Relaxed surfaces of K2Ba2TeNi3O12 (P-3m1)

Miller indices refer to the conventional cell with roughly a = 5.7 Å, c = 9.9 Å. A slab's termination, or an adsorbate's site, needn't be the most stable one. Unless it was free, the lattice is the bulk crystal's, which may come from another functional.

A (10-10) slab (6 Ba, 6 K, 9 Ni, 36 O and 3 Te atoms), relaxed in r2SCAN+U:
60
Lattice="5.7177 0 0 0 9.8335 0 0 0 29.0045" pbc="T T F"
K 0 1.861 7.912
O 2.859 1.489 8.002
O 2.859 6.318 8.164
Ba 0 6.373 8.224
O 1.582 8.725 8.771
O 4.136 8.725 8.771
O 1.602 3.952 8.868
O 4.116 3.952 8.868
Te 2.859 0.198 9.426
Ni 2.859 2.746 9.488
Ni 2.859 7.513 9.54
Ni 2.859 5.12 9.566
O 1.593 1.476 10.18
O 4.124 1.476 10.18
O 1.631 6.345 10.291
O 4.087 6.345 10.291
O 2.859 8.831 10.949
O 2.859 3.873 10.963
Ba 0 3.596 11.247
K 0 8.721 11.188
K 2.859 1.427 12.796
Ba 2.859 6.367 12.842
O 0 1.269 13.039
O 0 6.122 13.083
O 1.227 3.705 13.801
O 4.49 3.705 13.801
O 1.264 8.563 13.772
O 4.454 8.563 13.772
Te 0 0 14.502
Ni 0 2.533 14.508
Ni 0 4.917 14.502
Ni 0 7.301 14.497
O 1.264 1.27 15.232
O 4.454 1.27 15.232
O 1.227 6.129 15.203
O 4.49 6.129 15.203
O 0 3.711 15.921
O 0 8.564 15.966
Ba 2.859 3.467 16.163
K 2.859 8.406 16.208
K 0 1.113 17.816
Ba 0 6.238 17.757
O 2.859 5.961 18.042
O 2.859 1.003 18.056
O 1.631 3.489 18.714
O 4.087 3.489 18.714
O 1.593 8.358 18.825
O 4.124 8.358 18.825
Ni 2.859 4.714 19.439
Ni 2.859 2.321 19.464
Ni 2.859 7.088 19.517
Te 2.859 9.635 19.579
O 1.602 5.882 20.137
O 4.116 5.882 20.137
O 1.582 1.108 20.233
O 4.136 1.108 20.233
Ba 0 3.461 20.781
O 2.859 3.516 20.841
O 2.859 8.345 21.002
K 0 7.972 21.093

A (10-11) slab (12 Ba, 12 K, 18 Ni, 72 O and 6 Te atoms), relaxed in r2SCAN+U:
120
Lattice="5.7177 0 0 0 22.0198 0 0 0 29.0679" pbc="T T F"
O 0 2.361 8.031
Ni 0 4.019 8.298
O 2.859 15.012 8.692
O 1.728 15.943 8.741
O 3.99 15.943 8.741
Ni 2.859 17.466 8.686
O 1.264 7.77 8.907
O 4.454 7.77 8.907
K 2.859 9.968 8.862
O 1.599 18.854 8.961
O 4.119 18.854 8.961
K 0 21.295 8.969
Ba 2.859 2.514 9.141
Ni 0 6.304 9.093
Ba 0 13.877 9.106
O 1.201 4.902 9.203
O 4.517 4.902 9.203
O 0 10.505 9.174
O 2.859 21.557 9.382
Te 0 8.694 10.01
Te 2.859 19.658 10.155
K 2.859 6.609 10.833
O 0 7.054 11.029
Ni 0 11.071 11.025
O 1.224 12.486 10.956
O 4.494 12.486 10.956
K 0 18.103 11.056
Ni 2.859 0.012 11.223
O 1.626 1.427 11.197
O 4.091 1.427 11.197
O 1.258 9.658 11.163
O 4.46 9.658 11.163
O 2.859 18.199 11.329
O 1.586 20.656 11.301
O 4.132 20.656 11.301
O 0 14.976 11.505
Ba 2.859 15.55 11.573
O 2.859 3.836 11.703
Ba 0 4.181 11.759
Ni 0 13.203 12.186
Ni 2.859 2.11 12.414
O 0 11.486 12.831
Ba 2.859 11.265 12.989
Ba 0 0.152 13.121
O 2.859 0.387 13.063
Ni 0 15.308 13.347
O 1.255 16.768 13.315
O 4.462 16.768 13.315
O 1.595 5.691 13.363
O 4.123 5.691 13.363
O 1.223 13.939 13.386
O 4.495 13.939 13.386
Ni 2.859 4.24 13.501
K 0 8.537 13.503
O 1.638 2.866 13.625
O 4.079 2.866 13.625
K 2.859 19.621 13.644
O 2.859 8.322 13.723
O 0 19.388 13.848
Te 2.859 6.556 14.534
Te 0 17.566 14.534
O 0 15.743 15.22
O 2.859 4.789 15.345
O 1.638 10.245 15.443
O 4.079 10.245 15.443
K 2.859 15.511 15.424
K 0 4.575 15.565
Ni 2.859 8.872 15.566
O 1.595 7.421 15.705
O 4.123 7.421 15.705
Ni 0 19.823 15.721
O 1.223 21.193 15.682
O 4.495 21.193 15.682
O 1.255 18.364 15.753
O 4.462 18.364 15.753
Ba 0 12.96 15.947
O 2.859 12.725 16.005
Ba 2.859 1.847 16.079
O 0 1.626 16.237
Ni 2.859 11.002 16.654
Ni 0 21.929 16.882
Ba 0 8.931 17.308
O 2.859 9.275 17.365
Ba 2.859 19.582 17.495
O 0 20.156 17.563
O 2.859 16.932 17.739
Ni 2.859 13.1 17.845
O 1.586 14.475 17.767
O 4.132 14.475 17.767
O 1.258 3.453 17.905
O 4.46 3.453 17.905
O 1.626 11.685 17.871
O 4.091 11.685 17.871
Ni 0 2.04 18.043
O 0 6.058 18.038
K 0 17.029 18.012
O 1.224 0.626 18.112
O 4.494 0.626 18.112
K 2.859 6.503 18.235
Te 2.859 15.474 18.913
Te 0 4.418 19.058
O 2.859 13.575 19.685
O 0 2.607 19.894
O 1.201 8.21 19.865
O 4.517 8.21 19.865
Ba 2.859 10.597 19.927
Ni 0 6.808 19.975
Ba 0 21.254 19.962
K 0 13.836 20.099
O 1.599 16.278 20.107
O 4.119 16.278 20.107
K 2.859 3.144 20.206
O 1.264 5.342 20.161
O 4.454 5.342 20.161
O 1.728 19.188 20.327
O 3.99 19.188 20.327
Ni 2.859 17.665 20.382
O 2.859 20.119 20.376
Ni 0 9.093 20.77
O 0 10.75 21.037

A (01-11) slab (12 Ba, 12 K, 18 Ni, 72 O and 6 Te atoms), relaxed in r2SCAN+U with the first 42 atoms held:
120
Lattice="11.375 0 0 2.8741 11.0684 0 0 0 29.0679" pbc="T T F"
O 10.906 0.122 12.323
O 12.343 5.656 12.323
O 5.464 0.266 12.567
O 6.082 2.644 12.567
K 11.577 2.901 12.563
O 6.901 5.8 12.567
O 7.519 8.178 12.567
K 13.014 8.435 12.563
Ni 7.125 1.104 12.658
O 8.785 1.942 12.749
O 9.604 5.098 12.749
Ni 8.562 6.638 12.658
O 10.222 7.476 12.749
O 11.041 10.632 12.749
K 4.109 4.84 12.753
K 5.546 10.375 12.753
O 3.343 2.086 12.994
O 4.78 7.62 12.994
Ni 5.064 1.639 13.73
Ni 6.501 7.173 13.73
O 6.699 1.214 14.468
O 8.136 6.748 14.468
Ba 7.378 3.992 14.748
Ba 8.815 9.526 14.748
O 1.136 1.354 14.792
O 1.771 3.798 14.792
O 2.574 6.889 14.792
O 3.208 9.332 14.792
O 3.977 0.617 14.947
Te 2.874 2.207 14.87
O 4.612 3.06 14.947
O 5.414 6.151 14.947
Te 4.311 7.742 14.87
O 6.049 8.595 14.947
Ba 9.745 0.423 14.991
Ba 11.183 5.957 14.991
O 10.424 3.201 15.272
O 11.861 8.735 15.272
Ni 12.059 2.776 16.009
Ni 13.496 8.31 16.009
O 2.406 2.329 16.745
O 3.843 7.863 16.745
K 1.756 2.498 8.098
K 3.174 8.036 8.104
O 8.427 8.46 8.107
O 9.598 9.314 8.071
O 8.999 10.632 8.111
O 3.37 0.376 8.244
O 5.631 9.102 8.242
Ni 7.262 9.927 8.225
K 8.509 0.831 8.322
O 7.33 3.257 8.253
O 4.213 3.551 8.252
Ni 5.843 4.39 8.269
O 7.693 4.657 8.253
O 4.825 5.916 8.251
K 9.902 6.204 8.323
O 1.942 5.398 8.556
O 3.371 10.946 8.558
Ni 3.737 4.936 9.34
Ni 5.169 10.474 9.345
O 5.345 4.52 10.209
O 6.765 10.056 10.216
O 11.694 7.11 10.35
O 10.26 1.586 10.359
Ba 4.378 1.811 10.397
O 11.071 4.69 10.357
Te 1.469 5.524 10.411
Ba 5.815 7.357 10.396
O 12.502 10.237 10.352
Te 2.902 11.063 10.411
O 1.749 0.865 10.541
O 2.549 3.927 10.54
O 3.187 6.397 10.536
O 3.978 9.463 10.536
O 7.533 0.995 10.844
Ba 8.047 3.818 10.844
O 8.974 6.533 10.842
Ba 9.486 9.351 10.841
Ni 9.197 0.567 11.571
Ni 10.635 6.098 11.57
K 4.943 10.522 16.743
K 3.215 5.095 16.821
O 9.79 7.969 17.019
O 10.431 10.374 16.995
O 8.32 2.462 17.061
Ni 9.989 3.303 17.111
O 8.911 4.829 17.056
Ni 11.43 8.833 17.093
K 5.626 1.434 17.192
O 11.044 1.761 17.177
O 11.655 4.134 17.19
O 12.498 7.287 17.161
O 13.101 9.687 17.163
K 6.943 7.135 17.377
O 7.726 9.817 17.44
O 6.061 4.231 17.58
Ni 9.364 9.376 18.213
Ni 7.923 3.819 18.255
O 3.573 0.733 18.805
O 9.585 3.406 18.917
O 11.075 8.927 18.91
Ba 10.454 6.223 19.02
Ba 8.86 0.547 19.058
O 5.38 9.304 19.089
Ba 1.488 2.084 19.228
Ba 2.75 8.267 19.241
O 4.548 5.89 19.378
O 8.247 8.472 19.409
Te 7.16 10.157 19.355
O 9.024 10.814 19.355
O 6.884 2.788 19.492
Te 5.756 4.357 19.452
O 7.453 5.262 19.476
Ni 3.062 5.087 20.018
O 1.575 5.92 19.968
O 3.082 10.851 20.025
O 4.152 3.617 20.195
Ni 4.714 10.289 20.473
O 6.462 10.246 21.121

A (10-14) slab (10 Ba, 10 K, 15 Ni, 60 O and 5 Te atoms), relaxed in r2SCAN+U with the first 36 atoms held:
100
Lattice="5.7177 0 0 0 22.1135 0 0 0 26.2202" pbc="T T F"
O 0 6.246 11.403
O 0 17.236 11.358
Ba 2.859 17.517 11.401
K 2.859 6.486 11.453
O 1.597 0.023 11.643
O 4.121 0.023 11.643
O 1.631 11.093 11.714
O 4.087 11.093 11.714
O 1.228 15.331 12.304
O 4.489 15.331 12.304
O 1.262 4.287 12.375
O 4.455 4.287 12.375
Ba 0 8.907 12.617
K 0 19.938 12.565
O 2.859 20.178 12.615
O 2.859 9.188 12.66
Ni 0 16.49 13.043
Ni 2.859 10.994 13.11
Te 2.859 22.051 13.11
Ni 0 5.499 13.177
O 2.859 1.811 13.605
O 2.859 12.801 13.56
Ba 0 13.082 13.603
K 0 2.051 13.655
O 1.262 17.701 13.845
O 4.455 17.701 13.845
O 1.228 6.658 13.916
O 4.489 6.658 13.916
O 1.631 10.896 14.506
O 4.087 10.896 14.506
O 1.597 21.966 14.577
O 4.121 21.966 14.577
Ba 2.859 4.472 14.819
K 2.859 15.502 14.767
O 0 15.743 14.817
O 0 4.752 14.862
O 0.689 2.154 7.388
O 5.028 2.154 7.388
O 0.7 13.107 7.67
O 5.017 13.107 7.67
O 2.859 7.103 8.232
O 2.859 18.256 8.198
Ni 0 3.509 8.37
Te 2.859 8.926 8.507
K 0 6.785 8.681
Ni 0 14.398 8.743
Ni 2.859 19.875 8.706
Ba 0 17.87 8.761
O 2.859 21.71 9.143
O 2.859 11.024 9.361
K 0 11.1 9.445
Ba 0 0.218 9.463
O 1.258 4.393 9.454
O 4.46 4.393 9.454
O 1.231 15.565 9.502
O 4.487 15.565 9.502
O 1.583 8.898 9.981
O 4.134 8.898 9.981
O 1.561 19.823 10.028
O 4.157 19.823 10.028
O 0 13.64 10.408
K 2.859 2.515 10.668
Ba 2.859 13.417 10.664
Ni 2.859 20.947 10.814
O 0 2.375 10.856
Te 0 4.249 10.893
Ni 2.859 10.027 10.892
Ni 0 15.436 10.901
Ni 0 6.553 15.319
Ni 2.859 11.962 15.328
Te 0 17.74 15.327
Ni 2.859 1.042 15.407
O 0 19.614 15.365
Ba 2.859 8.572 15.556
K 2.859 19.473 15.552
O 0 8.348 15.812
O 1.561 2.166 16.192
O 4.157 2.166 16.192
O 1.583 13.09 16.239
O 4.134 13.09 16.239
O 1.231 6.423 16.718
O 4.487 6.423 16.718
K 0 10.889 16.776
O 1.258 17.595 16.766
O 4.46 17.595 16.766
Ba 0 21.771 16.758
O 2.859 10.964 16.859
O 2.859 0.279 17.077
Ni 2.859 2.113 17.514
Ba 0 4.119 17.46
Ni 0 7.591 17.477
K 0 15.204 17.539
Te 2.859 13.063 17.713
Ni 0 18.479 17.85
O 2.859 3.732 18.022
O 2.859 14.886 17.988
O 0.7 8.882 18.55
O 5.017 8.882 18.55
O 0.689 19.835 18.832
O 5.028 19.835 18.832

A (10-11) slab (6 Ba, 6 K, 9 Ni, 36 O and 3 Te atoms), relaxed in r2SCAN+U with the first 25 atoms held:
60
Lattice="5.7177 0 0 2.8589 11.0099 0 0 0 28.9397" pbc="T T F"
Ni 2.859 8.818 12.109
O 4.121 7.368 12.194
O 7.314 7.368 12.194
Ba 2.859 1.903 12.323
O 5.718 1.653 12.457
Ni 2.859 10.947 13.181
O 2.859 9.232 13.905
Ba 5.718 8.982 14.039
O 1.262 3.517 14.167
O 4.455 3.517 14.167
Ni 5.718 2.066 14.253
O 1.228 0.696 14.357
O 4.489 0.696 14.357
K 2.859 6.347 14.56
O 5.718 6.124 14.664
Te 5.718 4.329 15.392
O 5.718 2.534 16.12
K 2.859 2.311 16.224
O 4.489 7.962 16.428
O 6.946 7.962 16.428
Ni 5.718 6.591 16.531
O 4.455 5.141 16.617
O 6.98 5.141 16.617
Ba 2.859 10.686 16.745
O 5.718 10.435 16.879
O 2.859 3.722 8.014
Ba 5.718 4.345 8.302
Ni 2.859 2.043 8.846
O 2.859 0.403 9.445
O 1.556 5.835 9.705
O 4.161 5.835 9.705
Ni 2.859 4.213 9.781
O 1.498 2.849 9.877
O 4.22 2.849 9.877
Ba 5.718 0.507 9.997
O 2.859 8.402 10.239
K 5.718 8.771 10.238
Te 2.859 6.566 10.902
O 2.859 4.768 11.63
K 5.718 4.857 12.006
O 4.092 10.198 12.007
O 7.343 10.198 12.007
Ni 5.718 8.723 17.614
O 5.718 6.987 18.302
Ba 2.859 6.913 18.455
O 1.597 1.305 18.639
O 4.12 1.305 18.639
O 4.467 9.49 18.74
O 6.968 9.49 18.74
Ni 5.718 10.843 18.698
K 5.718 4.053 19.032
O 2.859 3.963 19.156
Te 2.859 2.066 19.91
O 2.859 0.276 20.578
K 2.859 10.832 20.625
O 1.6 2.992 21.03
O 4.117 2.992 21.03
Ni 2.859 4.381 20.953
O 2.147 6.056 20.993
O 3.571 6.056 20.993

A (10-12) slab (6 Ba, 6 K, 9 Ni, 36 O and 3 Te atoms), relaxed in r2SCAN+U:
60
Lattice="5.7177 0 0 0 13.9562 0 0 0 26.9179" pbc="T T F"
O 0.71 0.401 7.57
O 5.007 0.401 7.57
Ni 0 1.947 8.211
O 1.257 3.216 8.673
O 4.461 3.216 8.673
Te 2.859 10.512 9.689
O 2.859 12.729 9.816
K 0 12.91 9.79
O 0 5.345 9.927
Ba 2.859 5.461 9.924
O 0 1.623 9.971
Ni 0 3.504 9.983
O 2.859 8.646 10.025
Ba 2.859 1.461 10.219
K 0 8.537 10.51
O 1.582 10.938 11.092
O 4.135 10.938 11.092
O 1.236 3.789 11.388
O 4.481 3.789 11.388
Ni 2.859 12.337 11.606
Ni 0 5.108 11.726
O 1.27 6.514 12.069
O 4.447 6.514 12.069
O 1.628 13.634 12.086
O 4.09 13.634 12.086
K 2.859 9.148 13.073
O 0 8.858 13.241
O 2.859 1.833 13.434
Ba 0 2.06 13.4
Te 0 6.929 13.459
Ba 0 11.797 13.518
O 2.859 12.025 13.484
Ni 2.859 13.907 13.459
O 0 5 13.677
K 2.859 4.71 13.845
O 1.628 0.224 14.832
O 4.09 0.224 14.832
O 1.27 7.343 14.849
O 4.447 7.343 14.849
Ni 0 8.75 15.192
Ni 2.859 1.52 15.312
O 1.236 10.069 15.53
O 4.481 10.069 15.53
O 1.582 2.919 15.826
O 4.135 2.919 15.826
K 0 5.32 16.408
Ba 2.859 12.397 16.699
O 2.859 5.211 16.893
Ni 0 10.354 16.935
O 0 12.235 16.947
Ba 2.859 8.397 16.994
O 0 8.513 16.99
K 0 0.947 17.128
O 2.859 1.128 17.102
Te 2.859 3.345 17.229
O 1.257 10.641 18.245
O 4.461 10.641 18.245
Ni 0 11.91 18.707
O 0.71 13.456 19.348
O 5.007 13.456 19.348

A (11-23) slab (10 Ba, 10 K, 15 Ni, 60 O and 5 Te atoms), relaxed in r2SCAN+U with the first 37 atoms held:
100
Lattice="9.9034 0 0 4.9517 13.0482 0 0 0 26.3752" pbc="T T F"
Ba 6.602 4.738 11.193
O 4.223 11.081 11.258
Te 4.952 9.29 11.37
Ba 8.253 0.794 11.547
O 5.68 7.499 11.483
O 3.533 0.917 11.655
O 10.632 7.279 11.735
Ni 9.903 5.502 11.86
O 9.194 3.807 12.012
O 6.409 10.252 12.209
O 4.243 3.543 12.315
K 11.554 10.366 12.309
Ni 4.952 1.826 12.448
O 5.661 0.11 12.58
K 3.301 6.334 12.586
O 8.446 6.449 12.686
O 5.661 12.894 12.884
Ni 4.952 11.199 13.035
O 6.37 2.735 13.24
O 4.223 9.422 13.16
Ba 1.651 2.858 13.348
O 9.175 9.202 13.412
Te 9.903 7.411 13.525
O 10.632 5.619 13.637
Ba 8.253 11.963 13.702
O 13.437 12.086 13.809
O 5.68 5.4 13.889
Ni 4.952 3.623 14.015
O 4.243 1.928 14.166
O 11.361 8.372 14.364
O 9.194 1.664 14.469
K 6.602 8.487 14.464
Ni 4.952 12.995 14.602
K 8.253 4.455 14.741
O 5.661 11.279 14.735
O 3.494 4.57 14.841
O 10.613 11.015 15.038
O 0.647 0.486 7.841
O 4.993 3.793 8.058
O 4.089 7.17 8.055
K 6.461 1.609 8.176
Ni 4.822 5.47 8.22
O 8.304 10.413 8.445
O 9.31 0.135 8.478
K 13.41 10.529 8.523
O 10.65 3.516 8.586
Ni 9.805 1.904 8.712
O 6.209 6.403 8.922
O 10.9 9.615 9.026
O 9.194 12.986 9.084
Te 9.789 11.093 9.231
Ba 11.536 6.851 9.272
O 8.428 2.811 9.529
O 5.591 9.129 9.56
Ni 4.863 7.357 9.708
Ba 3.189 2.86 9.766
O 4.099 5.626 9.889
O 11.341 12.156 9.937
K 8.061 8.16 10.131
K 6.625 12.234 10.051
O 9.211 5.444 10.17
Ni 9.873 3.708 10.264
O 10.536 1.926 10.408
O 3.447 8.33 10.574
O 5.664 1.742 10.717
Ni 4.974 0.042 10.845
O 9.223 11.3 11.04
O 11.322 4.615 11.06
Ni 9.897 9.321 15.18
O 4.191 7.316 15.298
O 9.176 7.518 15.299
O 1.425 0.849 15.401
Ba 6.708 0.926 15.501
Te 4.944 5.613 15.689
O 5.653 3.764 15.773
Ba 13.153 10.04 15.856
O 8.454 10.151 15.949
Ni 9.913 1.722 16.247
O 9.2 0.003 16.297
O 10.651 3.501 16.283
K 11.598 6.187 16.259
O 6.426 6.578 16.502
O 9.161 12.842 16.642
Ni 9.89 11.091 16.767
K 3.288 2.569 16.944
O 10.588 9.37 16.867
O 8.418 2.644 17.031
O 4.181 5.807 17.437
Ni 5.064 7.516 17.443
O 9.313 5.462 17.648
O 5.506 9.298 17.598
O 11.25 12.047 17.555
Ba 6.61 12.309 17.629
Ba 8.403 7.841 17.72
O 0.718 1.648 17.929
Te 9.741 3.645 18.027
O 4.265 8.953 18.238
Ni 9.723 12.835 18.344
O 9.124 11.162 18.44
O 3.605 0.757 19.032

A (02-23) slab (12 Ba, 12 K, 18 Ni, 72 O and 6 Te atoms), relaxed in r2SCAN+U with the first 44 atoms held:
120
Lattice="5.7177 0 0 -2.8589 24.6468 0 0 0 27.407" pbc="T T F"
Ni 2.859 0.963 11.605
K 2.859 6.114 11.851
O -1.597 18.258 11.866
O 1.597 18.258 11.866
O 2.859 2.845 12.01
O 0 6.109 12.097
Te 2.859 16.8 12.054
O -1.597 15.343 12.241
O 1.597 15.343 12.241
K 0 2.84 12.256
Ni 0 7.99 12.503
O 1.631 0.451 12.88
O 4.087 0.451 12.88
O 0 9.785 12.924
Ba 0 12.975 12.874
Ni 0 23.708 13.041
Ba 2.859 9.794 13.208
O 2.859 12.984 13.158
O -1.228 22.318 13.202
O 1.228 22.318 13.202
Ni 2.859 14.779 13.58
O 1.262 7.426 13.842
O 4.455 7.426 13.842
K 2.859 19.929 13.827
Te 0 5.969 14.029
O 2.859 16.66 13.986
O 0 19.924 14.073
O 1.262 4.512 14.217
O 4.455 4.512 14.217
K 0 16.655 14.231
Ni 0 21.806 14.478
Ba 2.859 2.144 14.85
O -1.631 14.267 14.856
O 1.631 14.267 14.856
O 0 23.6 14.9
Ni 2.859 12.877 15.017
O 0 2.153 15.134
O 1.631 11.487 15.178
O 4.087 11.487 15.178
Ba 2.859 23.61 15.184
Ni 0 3.948 15.556
K 0 9.098 15.802
O -1.262 21.242 15.817
O 1.262 21.242 15.817
O -1.382 14.935 7.775
O 1.382 14.935 7.775
O 2.859 3.157 8.137
Te 0 13.81 8.109
K 0 2.802 8.347
O -1.224 12.217 8.286
O 1.224 12.217 8.286
Ni 2.859 5.113 8.488
O 2.859 23.159 8.506
K 0 24.307 8.561
O 2.859 6.827 8.651
K 0 17.242 8.662
O -1.74 22.263 8.673
O 1.74 22.263 8.673
Ba 2.859 10.147 9.017
Ni 2.859 20.803 9.091
O 0 9.855 9.205
O -1.656 19.469 9.287
O 1.656 19.469 9.287
Ba 0 6.767 9.476
Ni 0 11.702 9.577
K 2.859 14.055 9.875
O 1.524 4.426 9.955
O 4.194 4.426 9.955
O 0 13.53 10.033
Te 2.859 3.054 10.061
O 2.859 16.997 10.128
O 1.61 1.526 10.247
O 4.108 1.526 10.247
Ni 2.859 18.853 10.533
O -1.239 11.187 10.903
O 1.239 11.187 10.903
Ni 0 9.845 11.05
O 2.859 20.717 10.993
O 1.239 8.441 11.246
O 4.478 8.441 11.246
O 0 23.804 11.184
Ba 0 20.366 11.309
Ba 2.859 23.529 11.279
K 2.859 6.114 15.857
O 0 5.868 15.979
Te 0 19.771 16.018
O 2.859 8.9 16.21
O -1.273 18.333 16.184
O 1.273 18.333 16.184
Ni 2.859 10.995 16.476
O 1.241 3.461 16.839
O 4.477 3.461 16.839
Ba 2.859 16.087 16.751
O 2.859 12.777 16.868
Ni 0 2.033 17.012
O 1.301 0.711 17.136
O 4.416 0.711 17.136
Ba 0 12.871 17.071
O 0 15.905 17.119
Ni 0 17.746 17.545
K 0 22.931 17.655
O 1.575 10.446 17.826
O 4.143 10.446 17.826
O 0 19.649 17.938
Te 2.859 9.052 18.087
O 2.859 23.09 18.109
Ni 0 0.101 18.399
K 2.859 19.419 18.435
Ba 0 5.017 18.606
Ba 2.859 2.229 18.716
O 1.639 7.668 18.695
O 4.079 7.668 18.695
O -1.233 17.181 18.76
O 1.233 17.181 18.76
O 0 1.997 18.884
Ni 0 15.839 18.976
Ni 2.859 6.413 19.108
O -0.715 14.188 19.326
O 0.715 14.188 19.326
O 2.859 4.728 19.423

A (01-12) slab (12 Ba, 12 K, 18 Ni, 72 O and 6 Te atoms), relaxed in r2SCAN+U with the first 46 atoms held:
120
Lattice="11.4355 0 0 0 13.9562 0 0 0 26.3086" pbc="T T F"
K 2.859 6.863 11.389
K 8.577 6.863 11.389
Ba 0 13.799 11.431
Ba 5.718 13.799 11.431
O 0 6.892 11.633
O 5.718 6.892 11.633
O 2.859 13.849 11.71
O 8.577 13.849 11.71
Ni 0 8.812 11.768
Ni 5.718 8.812 11.768
Ni 2.859 1.729 11.874
Ni 8.577 1.729 11.874
O 0 10.648 11.932
O 5.718 10.648 11.932
O 2.859 3.649 12.009
O 8.577 3.649 12.009
Ba 2.859 10.698 12.211
Ba 8.577 10.698 12.211
K 0 3.679 12.253
K 5.718 3.679 12.253
O 1.631 1.403 13.209
O 4.087 1.403 13.209
O 7.348 1.403 13.209
O 9.805 1.403 13.209
O 1.262 8.444 13.174
O 4.455 8.444 13.174
O 6.98 8.444 13.174
O 10.173 8.444 13.174
Ni 2.859 0.049 13.565
Ni 8.577 0.049 13.565
Te 0 7.028 13.565
Te 5.718 7.028 13.565
O 1.631 12.652 13.922
O 4.087 12.652 13.922
O 7.348 12.652 13.922
O 9.805 12.652 13.922
O 1.262 5.611 13.957
O 4.455 5.611 13.957
O 6.98 5.611 13.957
O 10.173 5.611 13.957
Ba 2.859 3.357 14.92
Ba 8.577 3.357 14.92
K 0 10.376 14.878
K 5.718 10.376 14.878
O 2.859 10.406 15.122
O 8.577 10.406 15.122
O 7.493 12.268 7.19
O 2.907 6.875 8.047
O 9.149 7.161 7.985
O 2.771 3.273 8.146
O 8.677 3.574 8.143
Ni 2.801 5.202 8.199
Ni 9.09 5.424 8.16
Ba 8.699 9.835 8.248
O 5.935 10.214 8.232
O 11.363 10.366 8.202
K 11.393 2.696 8.335
Ni 6.247 11.96 8.263
Ni 11.416 12.222 8.447
O 0.061 13.916 8.372
K 8.706 0.18 8.816
Ba 0.234 7.228 8.882
K 2.855 13.854 8.901
Ba 5.647 6.9 9.013
O 4.796 11.994 9.494
O 1.542 4.872 9.65
O 4.109 4.892 9.657
O 10.167 11.843 9.685
O 1.193 11.875 9.717
O 9.809 5.032 9.783
O 7.171 11.728 9.77
Te 2.87 3.471 10.035
O 7.064 4.884 10.023
Te 8.429 3.629 10.056
Ni 0.007 10.49 10.058
Ni 5.78 10.48 10.054
O 9.779 2.154 10.444
O 4.526 9.149 10.424
O 6.964 9.072 10.445
O 10.217 9.129 10.418
O 4.108 2.037 10.477
O 7.312 2.048 10.478
O 1.591 2.063 10.488
O 1.228 9.152 10.459
O 5.687 3.313 15.221
O 0.023 3.407 15.249
Ni 2.858 12.307 15.242
Ni 8.578 12.333 15.297
O 2.86 0.216 15.421
O 8.58 0.233 15.411
Ni 0.007 5.248 15.4
Ni 5.703 5.211 15.362
Ba 11.381 0.26 15.537
O 5.698 7.128 15.495
O 11.432 7.189 15.493
Ba 5.784 0.179 15.578
K 2.974 7.151 15.62
K 8.308 7.088 16.095
O 4.449 4.814 16.635
O 1.524 12.006 16.596
O 4.094 11.963 16.622
O 7.342 11.971 16.644
O 6.901 4.756 16.684
O 1.256 5.002 16.73
O 9.813 11.954 16.676
O 10.273 4.936 16.794
Ni 5.632 3.497 17.042
Te 8.586 10.452 17.029
Ni 0.106 3.605 17.149
Te 2.733 10.645 17.183
O 2.027 8.935 17.296
O 9.999 9.302 17.455
O 4.823 1.914 17.58
O 0.929 2.005 17.586
O 7.254 9.354 17.584
O 6.257 1.895 17.685
O 10.932 1.968 17.694
Ba 0.121 7.408 17.977
K 2.896 13.889 18.336
O 2.907 11.043 18.935

A (01-13) slab (8 Ba, 8 K, 12 Ni, 48 O and 4 Te atoms), relaxed in r2SCAN+U with the first 31 atoms held:
80
Lattice="5.7177 0 0 -2.8589 17.8149 0 0 0 26.3109" pbc="T T F"
O 0 11.489 11.055
O 1.597 2.817 11.295
O 4.121 2.817 11.295
K 2.859 7.67 11.264
Ni 0 9.656 11.254
Ba 2.859 11.592 11.32
O -1.631 16.358 11.386
O 1.631 16.358 11.386
O 0 7.747 11.498
Ni 2.859 15.101 12
O 2.859 4.64 12.502
O -1.631 13.844 12.614
O 1.631 13.844 12.614
Ba 0 0.795 12.68
Ni 2.859 2.731 12.745
K 0 4.717 12.735
O -1.262 9.57 12.705
O 1.262 9.57 12.705
O 2.859 0.898 12.944
Te 0 8.258 13.366
O 2.859 15.618 13.789
O 1.262 6.946 14.028
O 4.455 6.946 14.028
K 0 11.799 13.998
Ni 2.859 13.785 13.988
O 1.631 2.672 14.119
O 4.087 2.672 14.119
Ba 0 15.721 14.053
O 2.859 11.876 14.231
Ni 2.859 1.415 14.733
O 0 8.769 15.235
Te 2.859 17.034 7.308
O 0 1.019 7.493
O 2.859 7.135 8.033
O -0.716 12.428 8.406
O 0.716 12.428 8.406
Ni 2.859 5.515 8.473
O -1.565 16.568 8.632
O 1.565 16.568 8.632
K 0 3.206 8.843
O 2.859 3.591 8.783
Ba 0 7.429 8.875
Ni 0 10.965 9.232
O -1.214 9.702 9.871
O 1.214 9.702 9.871
O 1.548 5.428 9.971
O 4.17 5.428 9.971
Ni 2.859 16.375 10.008
K 2.859 0.512 10.059
Ba 0 14.454 10.138
O 2.859 14.453 10.26
Te 2.859 4.137 10.618
O 1.626 0.182 15.261
O 4.092 0.182 15.261
Ba 2.859 4.841 15.432
K 2.859 8.841 15.42
O -1.595 13.687 15.429
O 1.595 13.687 15.429
Ni 0 6.852 15.492
O 0 5.017 15.738
Te 2.859 12.389 16.122
O 2.859 2.011 16.461
K 2.859 16.039 16.636
Ba 0 1.981 16.703
O 0 16.057 16.682
Ni 2.859 0.029 16.816
O -1.557 11.09 16.772
O 1.557 11.09 16.772
O 1.215 6.819 16.868
O 4.502 6.819 16.868
Ni 0 5.563 17.516
K 0 13.772 17.748
O 1.461 0.101 17.787
O 4.257 0.101 17.787
Ba 0 9.116 17.863
O 2.859 12.935 17.954
Ni 2.859 11.013 18.256
O 0.709 4.142 18.393
O 5.008 4.142 18.393
O 2.859 9.4 18.708
